Relaxed structures from a DFT study of the aqueous equilibrium [Ga(C2H3N3)(H2O)5]³⁺ ⇌ [Ga(C2H3N3)(OH)(H2O)4]²⁺ + H⁺; ligand, in any protonation state: 1,2,4-triazole

They can include metastable forms and fragments. Learned potentials proposed many of the starting structures.

A dissolved species (2 C, 1 Ga, 13 H, 3 N and 5 O atoms, charge +3, singlet), relaxed in B3LYP-D4 in a continuum of water:
24
pbc="F F F"
Ga -0.565 -0.502 -0.282
C 0.685 1.776 1.343
N 1.87 2.411 1.383
C 2.66 1.835 0.434
N 2 0.881 -0.171
N 0.758 0.849 0.406
H -0.174 1.993 1.974
H 3.685 2.137 0.225
O -1.834 -1.872 -1.037
O 0.154 -1.921 0.964
O -1.939 -0.013 1.091
O 0.784 -0.922 -1.709
O -1.407 0.849 -1.519
H 2.124 3.18 2.007
H -2.082 -1.763 -1.972
H -1.588 -2.807 -0.918
H 0.864 -2.484 0.607
H -0.496 -2.518 1.377
H -1.692 -0.11 2.028
H -2.812 -0.431 0.987
H 0.998 -1.86 -1.856
H 1.623 -0.449 -1.482
H -2.358 1.028 -1.407
H -1.256 0.715 -2.472

A dissolved species (2 C, 1 Ga, 13 H, 3 N and 5 O atoms, charge +3, singlet), relaxed in B3LYP-D4 in a continuum of water:
24
pbc="F F F"
Ga -0.492 -0.605 -0.195
C 0.882 1.502 1.546
N 1.91 2.359 1.418
C 2.422 2.179 0.168
N 1.743 1.252 -0.458
N 0.775 0.831 0.414
H 0.255 1.388 2.428
H 3.27 2.733 -0.231
O -1.717 -2.052 -0.874
O 0.487 -2.023 0.843
O -1.684 -0.345 1.392
O 0.755 -0.886 -1.742
O -1.599 0.737 -1.229
H 2.241 3.016 2.128
H -2.219 -1.853 -1.685
H -1.321 -2.933 -0.997
H 1.032 -2.64 0.322
H -0.027 -2.562 1.471
H -2.081 0.536 1.511
H -2.403 -0.994 1.502
H 0.354 -0.985 -2.624
H 1.389 -0.129 -1.777
H -2.566 0.661 -1.148
H -1.404 0.813 -2.181

A dissolved species (2 C, 1 Ga, 13 H, 3 N and 5 O atoms, charge +3, singlet), relaxed in B3LYP-D4 in a continuum of water:
24
pbc="F F F"
Ga -0.195 0.779 0.05
C 0.229 -3.162 -0.766
N 0.884 -3.204 0.429
C 0.884 -1.952 0.919
N 0.255 -1.181 0.051
N -0.161 -1.937 -1.012
H 0.065 -4.028 -1.404
H 1.325 -1.639 1.863
O -1.357 0.387 -1.539
O 1.403 1.208 -1.11
O -0.714 2.726 -0.028
O 0.912 1.149 1.675
O -1.769 0.488 1.272
H 1.298 -4.027 0.872
H -1.156 -0.532 -1.846
H -1.277 0.984 -2.305
H 1.247 1.247 -2.071
H 1.926 1.996 -0.878
H -1.668 2.921 0.009
H -0.351 3.241 -0.77
H 1.864 0.947 1.619
H 0.838 2.043 2.054
H -1.832 1.051 2.064
H -2.648 0.496 0.852

A dissolved species (2 C, 1 Ga, 13 H, 3 N and 5 O atoms, charge +3, singlet), relaxed in B3LYP-D4 in a continuum of water:
24
pbc="F F F"
Ga -0.019 -0.51 -0.449
C 0.58 0.581 2.326
N 0.068 0.786 1.069
C -0.364 2.054 1.074
N -0.115 2.558 2.276
N 0.48 1.649 3.082
H 1.017 -0.359 2.651
H -0.835 2.588 0.253
O -0.132 -1.841 -1.968
O 1.835 -0.013 -1.061
O -0.83 0.862 -1.677
O -1.842 -1.149 0.1
O 0.784 -1.972 0.666
H -0.323 3.502 2.607
H -0.138 -1.476 -2.871
H 0.51 -2.574 -1.962
H 2.142 0.898 -0.902
H 2.073 -0.235 -1.979
H -0.276 1.171 -2.417
H -1.712 0.669 -2.043
H -2.44 -0.515 0.533
H -2.366 -1.626 -0.568
H 0.233 -2.756 0.841
H 1.67 -2.291 0.418

A dissolved species with 12 outer waters (2 C, 1 Ga, 37 H, 3 N and 17 O atoms, charge +3, singlet), relaxed in B3LYP-D4 in a continuum of water:
60
pbc="F F F"
Ga 0.665 0.147 -0.356
C 1.694 2.509 1.338
N 2.834 3.207 1.501
C 3.733 2.675 0.63
N 3.181 1.695 -0.045
N 1.894 1.596 0.407
H 0.769 2.674 1.884
H 4.758 3.024 0.521
O -0.357 -1.324 -1.253
O 1.421 -1.157 0.984
O -0.746 0.658 0.892
O 2.267 -0.291 -1.589
O -0.016 1.432 -1.75
H 2.995 4 2.169
H -1.36 -1.252 -1.275
H -0.132 -2.262 -0.987
H 2.081 -1.773 0.573
H 0.771 -1.762 1.435
H -1.363 1.424 0.682
H -1.273 -0.038 1.4
H 2.081 -0.043 -2.539
H 2.984 0.32 -1.285
H -1.005 1.443 -1.915
H 0.41 1.292 -2.631
O 1.338 0.548 -3.923
H 1.804 0.914 -4.69
H 0.788 -0.217 -4.235
O 0.36 -3.803 -0.594
H 0.123 -4.523 -1.198
H 1.337 -3.689 -0.653
O -2.969 -1.146 -1.528
H -3.291 -1.773 -2.194
H -3.538 -1.276 -0.717
O -2.455 2.576 0.37
H -2.053 3.457 0.329
H -2.657 2.337 -0.565
O -0.201 -1.642 -4.112
H -0.286 -1.582 -3.138
H -1.103 -1.527 -4.448
O -2.116 -1.111 2.224
H -2.218 -0.841 3.17
H -1.525 -1.9 2.213
O 3.336 5.288 3.232
H 2.791 6.077 3.081
H 3.199 5.069 4.168
O -4.359 -1.354 0.735
H -3.59 -1.325 1.361
H -4.785 -2.211 0.888
O 2.913 -2.822 -0.548
H 2.971 -2.101 -1.206
H 3.812 -3.161 -0.426
O -0.233 -3.049 1.95
H 0.1 -3.619 2.659
H -0.128 -3.552 1.108
O -2.637 1.457 -2.114
H -2.889 0.504 -1.999
H -3.003 1.749 -2.962
O -2.47 -0.329 4.823
H -3.009 0.476 4.877
H -1.642 -0.097 5.273

A dissolved species with 12 outer waters (2 C, 1 Ga, 37 H, 3 N and 17 O atoms, charge +3, singlet), relaxed in B3LYP-D4 in a continuum of water:
60
pbc="F F F"
Ga -0.333 -0.448 0.431
C -0.352 -0.51 3.495
N -0.631 0.173 2.343
C -1.171 1.326 2.757
N -1.205 1.317 4.085
N -0.692 0.165 4.572
H 0.099 -1.498 3.511
H -1.528 2.137 2.13
O -0.147 -1.03 -1.466
O 1.594 0.149 0.546
O -0.882 1.384 -0.215
O -2.226 -1.107 0.296
O 0.294 -2.233 1.082
H -1.567 2.061 4.726
H 0.348 -0.466 -2.113
H 0.003 -1.993 -1.674
H 1.672 1.136 0.505
H 2.185 -0.197 -0.186
H -0.15 2.05 -0.129
H -1.196 1.443 -1.162
H -2.827 -0.911 1.072
H -2.707 -0.821 -0.544
H -0.371 -2.948 0.916
H 1.141 -2.551 0.634
O 1.385 2.783 0.048
H 1.876 2.864 -0.809
H 1.594 3.566 0.579
O -1.58 1.484 -2.788
H -0.692 1.247 -3.147
H -1.815 2.344 -3.167
O 2.364 -3.16 -0.267
H 2.791 -2.376 -0.674
H 1.766 -3.501 -0.965
O 0.118 -3.66 -1.868
H -0.584 -3.948 -1.241
H -0.113 -4.036 -2.731
O 2.664 2.58 -2.33
H 3.559 2.205 -2.146
H 2.81 3.359 -2.887
O 0.993 0.63 -3.248
H 1.619 1.352 -2.983
H 1.27 0.333 -4.128
O 5.019 1.293 -1.665
H 5.726 1.201 -2.324
H 5.46 1.61 -0.86
O -3.453 -0.333 -1.892
H -2.826 0.278 -2.343
H -3.593 -1.065 -2.513
O 3.168 -0.734 -1.407
H 2.635 -0.578 -2.205
H 3.919 -0.1 -1.477
O -2.136 3.21 5.873
H -1.687 4.07 5.831
H -3.08 3.422 5.783
O -3.799 -0.688 2.394
H -3.952 0.251 2.585
H -4.686 -1.062 2.27
O -1.677 -3.871 0.212
H -2.221 -3.057 0.194
H -2.194 -4.542 0.684

A dissolved species (2 C, 1 Ga, 12 H, 3 N and 5 O atoms, charge +2, singlet), relaxed in B3LYP-D4 in a continuum of water:
23
pbc="F F F"
Ga -0.305 -0.524 0.59
C 1.082 2.024 -2.297
N 2.073 2.261 -1.393
C 1.806 1.499 -0.315
N 0.698 0.826 -0.559
N 0.237 1.153 -1.805
H 1.021 2.497 -3.275
H 2.403 1.452 0.592
O 0.967 -0.53 1.936
O -1.704 -0.447 -0.906
O -1.598 -1.921 1.418
O -1.472 0.951 1.433
O 0.533 -2.104 -0.453
H 2.866 2.895 -1.506
H 0.697 -1.089 2.678
H -1.996 -1.3 -1.27
H -1.315 0.075 -1.65
H -1.161 -2.727 1.744
H -2.132 -1.587 2.161
H -2.43 0.912 1.267
H -1.36 1.051 2.394
H 1.167 -2.623 0.072
H -0.078 -2.745 -0.858

A dissolved species (2 C, 1 Ga, 10 H, 3 N and 4 O atoms, charge +2, singlet), relaxed in B3LYP-D4 in a continuum of water:
20
pbc="F F F"
Ga 0.452 1.059 -0.159
C -1.837 -2.031 1.033
N -1.835 -2.348 -0.294
C -1.1 -1.415 -0.919
N -0.671 -0.563 -0.002
N -1.134 -0.947 1.23
H -2.353 -2.608 1.798
H -0.898 -1.375 -1.987
O 0.976 0.485 -2.048
O -0.004 1.401 1.807
O 2.296 0.621 0.381
O -0.028 2.69 -0.791
H -2.302 -3.144 -0.735
H 1.297 1.201 -2.624
H 1.592 -0.261 -2.158
H 0.698 1.686 2.418
H -0.421 0.59 2.181
H 2.632 0.956 1.232
H 3.002 0.74 -0.281
H -0.362 3.261 -0.083

A dissolved species (2 C, 1 Ga, 12 H, 3 N and 5 O atoms, charge +2, singlet), relaxed in B3LYP-D4 in a continuum of water:
23
pbc="F F F"
Ga -0.394 -0.782 0.005
C 1.558 2.813 0.156
N 2.616 2.049 0.545
C 2.184 0.773 0.571
N 0.916 0.767 0.212
N 0.516 2.048 -0.051
H 1.594 3.895 0.04
H 2.784 -0.093 0.842
O 0.869 -2.085 0.366
O -1.766 0.704 -0.357
O -0.07 -0.812 -2.044
O -1.966 -2.099 -0.276
O -1.035 -0.589 1.953
H -2.838 -1.794 0.033
H -2.294 0.62 -1.169
H -0.911 -1.388 2.494
H 0.472 -2.967 0.404
H 0.355 -1.63 -2.357
H 3.557 2.375 0.773
H -2.096 -2.398 -1.193
H -1.265 1.554 -0.417
H -1.951 -0.297 2.095
H -0.837 -0.664 -2.624

A dissolved species (2 C, 1 Ga, 12 H, 3 N and 5 O atoms, charge +2, singlet), relaxed in B3LYP-D4 in a continuum of water:
23
pbc="F F F"
Ga 0.487 0.354 0.181
C -1.993 -2.429 -1.237
N -2.886 -2.019 -0.301
C -2.235 -1.037 0.327
N -1.012 -0.854 -0.194
N -0.852 -1.755 -1.208
H -2.179 -3.232 -1.95
H -2.618 -0.444 1.155
O -0.221 1.793 -1.079
O 1.503 -0.61 -1.277
O -0.438 1.341 1.674
O 1.303 -0.899 1.549
O 2.129 1.5 0.464
H -0.72 2.256 1.497
H 1.977 2.396 0.814
H -0.724 1.474 -1.85
H 0.692 -1.35 2.158
H 1.788 -0.064 -2.031
H 2.029 -0.543 2.091
H -0.001 1.341 2.544
H 2.738 1.592 -0.291
H 0.81 -1.251 -1.619
H 0.426 2.437 -1.417

A dissolved species with 12 outer waters (2 C, 1 Ga, 36 H, 3 N and 17 O atoms, charge +2, singlet), relaxed in B3LYP-D4 in a continuum of water:
59
pbc="F F F"
Ga -0.189 0.327 0.07
C 1.306 3.244 -2.421
N 2.344 3.248 -1.543
C 2.043 2.333 -0.602
N 0.873 1.799 -0.897
N 0.402 2.371 -2.046
H 1.248 3.881 -3.301
H 2.664 2.078 0.252
O 1.049 0.261 1.477
O -1.496 0.538 -1.561
O -1.44 -1.159 0.596
O -1.358 1.724 0.984
O 0.801 -1.093 -1.065
H 3.207 3.842 -1.588
H 0.687 -0.135 2.291
H -1.125 1.282 -2.092
H -1.473 -0.257 -2.159
H -1.02 -1.897 1.114
H -2.292 -0.912 1.061
H -1.507 1.5 1.944
H -2.269 1.787 0.589
H 0.212 -1.513 -1.742
H 1.237 -1.826 -0.544
O 2.57 -0.068 -3.023
H 2.061 -0.41 -2.257
H 3.359 -0.628 -3.071
O -3.669 -0.433 1.835
H -3.25 0.03 2.593
H -4.265 -1.128 2.203
O 4.591 4.84 -1.746
H 5.43 4.357 -1.671
H 4.648 5.536 -1.072
O 3.445 -0.775 1.234
H 3.856 -0.76 2.111
H 2.55 -0.324 1.346
O 2.056 -2.903 0.445
H 2.723 -2.246 0.792
H 2.555 -3.622 0.03
O -3.819 1.492 -0.133
H -3.348 1.066 -0.873
H -3.971 0.763 0.511
O -0.033 -1.047 3.814
H 0.483 -1.243 4.61
H -0.088 -1.887 3.3
O -0.169 -3.067 1.986
H 0.674 -3.155 1.475
H -0.538 -3.959 2.071
O 0.704 -0.683 -4.946
H 1.426 -0.413 -4.324
H 0.394 0.142 -5.35
O -1.902 0.892 3.482
H -1.971 1.489 4.242
H -1.233 0.203 3.721
O -0.941 -1.617 -3.036
H -0.422 -1.333 -3.837
H -1.472 -2.387 -3.286
O -5.358 -2.361 2.823
H -4.914 -3.209 2.983
H -6.068 -2.574 2.197
